Relaxed structures: I-42d ZnCN2(100) on P-4m2 Si3Ge(210) [diamond structure (310)]

1 cell of ZnCN2(100) on 1 of Si3Ge(210), with [001] along [001]; the film is strained by +0.9% and −0.5% in the plane and −0.4% along its normal. The learned potential PET-MAD placed the film on the substrate, for up to three pairs of terminations. DFT then relaxed up to 6 Å on each side of the interface, with the rest of the substrate held and the rest of the film rigid, and the same atoms of each slab alone.

The strained slab of I-42d ZnCN2(100) alone (20 C, 40 N and 20 Zn atoms), relaxed in r2SCAN+rVV10:
80
Lattice="5.496 0 0 0 8.6493 0 0 0 35.84" pbc="T T F"
N 1.492 5.357 6.638
C 0.388 5.199 7.056
Zn 3.106 5.985 7.378
N 4.719 4.955 7.464
N 3.004 7.507 8.547
C 1.837 7.919 8.769
N 0.734 8.332 8.938
Zn 4.619 3.905 9.053
Zn 4.521 7.928 9.662
C 1.763 3.525 9.822
N 0.632 3.054 9.876
N 2.88 4.011 9.878
N 4.704 6.22 10.914
N 4.226 0.79 11.005
Zn 0.363 1.783 11.442
C 0.326 6.213 11.414
C 3.103 0.839 11.484
Zn 3.07 5.284 11.492
N 1.448 6.289 11.899
N 1.979 0.81 11.971
N 0.105 3.12 12.972
C 4.447 3.528 13.028
N 3.294 3.934 12.979
Zn 1.705 7.851 13.142
Zn 1.701 3.522 14.041
C 4.456 7.849 14.145
N 3.304 7.439 14.201
N 0.11 8.264 14.202
N 1.943 1.952 15.297
N 1.464 5.101 15.286
Zn 0.33 0.895 15.758
C 3.08 1.915 15.758
C 0.33 5.141 15.755
Zn 3.078 6.154 15.754
N 4.216 1.952 16.219
N 4.691 5.098 16.221
N 2.853 7.444 17.302
N 0.546 8.258 17.309
C 1.699 7.853 17.359
Zn 4.453 3.527 17.472
Zn 4.449 7.847 18.371
N 0.556 3.114 18.531
C 1.708 3.524 18.475
N 2.857 3.939 18.532
N 4.212 0.776 19.616
N 4.691 6.277 19.627
C 3.078 0.816 20.086
Zn 0.33 1.829 20.084
Zn 3.078 5.22 20.088
C 0.332 6.24 20.089
N 1.468 6.277 20.55
N 1.943 0.774 20.551
N 0.105 3.12 21.632
N 3.294 3.934 21.639
C 4.447 3.528 21.689
Zn 1.705 7.851 21.802
Zn 1.701 3.522 22.701
C 4.456 7.849 22.805
N 3.304 7.439 22.861
N 0.11 8.264 22.862
N 1.976 1.924 23.882
N 1.445 5.083 23.95
Zn 3.075 6.093 24.334
Zn 0.36 0.943 24.395
C 3.098 1.888 24.362
C 0.328 5.155 24.439
N 4.219 1.93 24.841
N 4.707 5.152 24.938
N 2.883 7.359 25.957
C 1.774 7.857 26.017
N 0.648 8.331 25.969
Zn 4.515 3.437 26.166
Zn 4.63 7.479 26.765
N 0.738 3.048 26.885
C 1.838 3.457 27.073
N 3.003 3.862 27.295
Zn 3.1 5.396 28.44
N 4.708 6.443 28.37
C 0.368 6.173 28.777
N 1.47 5.976 29.183

The interface (20 C, 13 Ge, 6 H, 40 N, 39 Si and 20 Zn atoms), relaxed in r2SCAN+rVV10:
138
Lattice="5.496 0 0 0 8.6493 0 0 0 60.48" pbc="T T F"
H 2.479 3.709 7.748
H 4.026 5.462 8.18
H 0.542 6.645 8.635
H 1.049 2.549 8.718
H 4.925 0.759 8.829
Si 2.993 4.6 8.817
H 3.539 8.232 9.519
Ge 0.106 1.829 9.672
Si 1.391 6.06 9.714
Si 4.093 3.449 10.546
Si 2.689 7.753 10.641
Si 1.395 0.883 11.434
Ge 0 5.164 11.426
Si 2.749 2.6 12.286
Si 4.098 6.901 12.308
Ge 5.485 0.002 13.155
Si 1.411 4.33 13.16
Si 4.085 1.734 14.021
Si 2.752 6.053 14.034
Ge 0 3.46 14.888
Si 1.401 7.784 14.888
Si 2.748 0.865 15.753
Si 4.095 5.19 15.753
Si 1.401 2.595 16.618
Ge 0 6.919 16.618
Si 4.095 0 17.483
Si 2.748 4.325 17.483
Ge 0 1.73 18.348
Si 1.401 6.054 18.348
Si 4.095 3.46 19.213
Si 2.748 7.784 19.213
Si 1.401 0.865 20.078
Ge 0 5.19 20.078
Si 2.748 2.595 20.943
Si 4.095 6.919 20.943
Ge 0 0 21.808
Si 1.401 4.325 21.808
Si 4.095 1.73 22.672
Si 2.748 6.054 22.672
Ge 0 3.46 23.537
Si 1.401 7.784 23.537
Si 2.748 0.865 24.402
Si 4.095 5.19 24.402
Si 1.401 2.595 25.267
Ge 0 6.919 25.267
Si 4.109 0.011 26.112
Si 2.712 4.338 26.112
Ge 0.014 1.74 27.014
Si 1.381 6.04 27.057
Si 4.069 3.5 27.818
Si 2.827 7.737 27.834
Si 1.429 0.758 28.695
Ge 5.439 5.186 28.838
Si 2.798 2.481 29.514
Si 4.081 7.005 29.702
Si 0.954 3.634 30.396
Ge 0.229 8.553 30.61
Si 4.627 2.059 30.98
Zn 2.394 7.442 31.306
N 1.451 4.397 31.951
C 0.465 5.083 32.377
N 4.054 2.523 32.747
N 4.995 5.667 32.71
N 2.951 7.736 33.287
C 5.067 2.473 33.484
Zn 2.349 3.47 33.483
C 1.887 7.833 33.88
Zn 4.639 7.066 34.007
N 0.591 2.42 34.123
N 0.812 7.972 34.443
N 2.346 4.635 35.142
C 3.441 5.149 35.397
Zn 0.749 0.981 35.521
N 4.504 5.713 35.577
Zn 0.778 5.189 36.304
N 2.403 1.415 36.447
C 3.525 0.935 36.459
N 4.655 0.482 36.553
N 0.564 3.624 37.593
N 1.043 6.772 37.604
Zn 2.179 2.571 38.062
C 4.927 3.583 38.063
C 2.18 6.809 38.066
Zn 4.926 7.829 38.065
N 3.791 3.626 38.528
N 3.316 6.772 38.527
N 5.142 0.466 39.616
N 1.953 1.28 39.61
C 0.799 0.871 39.666
Zn 3.553 5.198 39.779
Zn 3.55 0.878 40.678
N 1.958 4.785 40.839
C 0.809 5.2 40.783
N 5.153 5.61 40.838
N 3.791 2.448 41.934
N 3.312 7.948 41.923
C 4.928 2.485 42.396
Zn 2.178 3.504 42.395
Zn 4.926 6.895 42.392
C 2.179 7.908 42.393
N 0.568 2.447 42.857
N 1.043 7.951 42.858
N 2.394 4.791 43.946
N 4.701 5.604 43.94
C 3.547 5.196 43.996
Zn 0.805 0.873 44.109
Zn 0.802 5.202 45.008
C 3.557 0.875 45.113
N 4.706 0.46 45.169
N 2.405 1.286 45.168
N 0.564 3.624 46.253
N 1.043 6.772 46.264
Zn 2.179 2.571 46.722
C 4.927 3.583 46.723
C 2.18 6.809 46.726
Zn 4.926 7.829 46.725
N 3.791 3.626 47.188
N 3.316 6.772 47.187
N 5.183 0.378 48.333
N 1.92 1.373 48.33
C 0.803 0.876 48.365
Zn 3.553 5.198 48.407
Zn 3.551 0.877 49.347
N 1.942 4.76 49.444
C 0.804 5.2 49.4
N 5.16 5.637 49.446
N 3.837 2.416 50.561
N 3.26 7.978 50.551
Zn 2.238 3.394 50.947
Zn 4.863 7.008 50.942
C 4.891 2.806 51.062
C 2.209 7.59 51.058
N 0.411 3.209 51.579
N 1.194 7.191 51.581
Zn 0.807 5.208 52.593
N 2.552 4.508 52.74
N 4.553 5.897 52.74
C 3.552 5.203 52.762

The strained slab of I-42d ZnCN2(100) alone (20 C, 40 N and 20 Zn atoms), relaxed in r2SCAN+rVV10:
80
Lattice="5.496 0 0 0 8.6493 0 0 0 34.56" pbc="T T F"
N 1.839 4.465 6.925
C 0.837 5.159 6.901
N 5.329 5.852 6.923
Zn 3.587 5.153 7.079
N 3.981 3.143 8.058
N 3.186 7.177 8.057
C 4.995 2.764 8.604
C 2.172 7.555 8.602
Zn 2.16 3.369 8.718
Zn 5.007 6.951 8.712
N 0.554 2.394 9.123
N 1.117 7.924 9.123
N 2.443 4.719 10.226
N 4.722 5.603 10.225
Zn 0.837 0.834 10.314
C 3.583 5.162 10.287
N 4.704 0.337 11.342
C 3.585 0.836 11.306
N 2.467 1.335 11.338
Zn 0.834 5.162 11.25
N 0.594 3.584 12.48
N 1.073 6.732 12.491
Zn 2.208 2.531 12.949
C 4.956 3.544 12.95
C 2.21 6.769 12.953
Zn 4.956 7.789 12.952
N 3.821 3.586 13.415
N 3.346 6.732 13.414
N 5.172 0.426 14.503
N 1.983 1.24 14.496
C 0.829 0.832 14.553
Zn 3.583 5.158 14.666
Zn 3.579 0.838 15.565
N 1.988 4.745 15.726
C 0.839 5.16 15.669
N 5.183 5.571 15.725
N 3.821 2.408 16.821
N 3.342 7.909 16.81
C 4.958 2.445 17.283
Zn 2.208 3.464 17.282
Zn 4.956 6.856 17.279
C 2.208 7.868 17.28
N 0.598 2.408 17.744
N 1.073 7.911 17.745
N 2.424 4.751 18.833
N 4.731 5.565 18.827
C 3.577 5.156 18.883
Zn 0.835 0.833 18.996
Zn 0.831 5.163 19.895
C 3.587 0.835 20
N 4.736 0.42 20.056
N 2.435 1.246 20.055
N 0.594 3.584 21.14
N 1.073 6.732 21.151
Zn 2.208 2.531 21.609
C 4.956 3.544 21.61
C 2.21 6.769 21.613
Zn 4.956 7.789 21.612
N 3.821 3.586 22.075
N 3.346 6.732 22.074
N 5.213 0.338 23.22
N 1.95 1.334 23.217
C 0.833 0.837 23.252
Zn 3.582 5.158 23.294
Zn 3.581 0.837 24.234
N 1.972 4.72 24.331
C 0.834 5.16 24.287
N 5.19 5.597 24.333
N 3.866 2.376 25.448
N 3.29 7.938 25.438
Zn 2.267 3.355 25.834
Zn 4.893 6.969 25.829
C 4.921 2.766 25.948
C 2.239 7.55 25.945
N 0.441 3.169 26.466
N 1.224 7.151 26.468
Zn 0.837 5.168 27.48
N 2.582 4.468 27.627
C 3.582 5.163 27.649
N 4.582 5.857 27.626
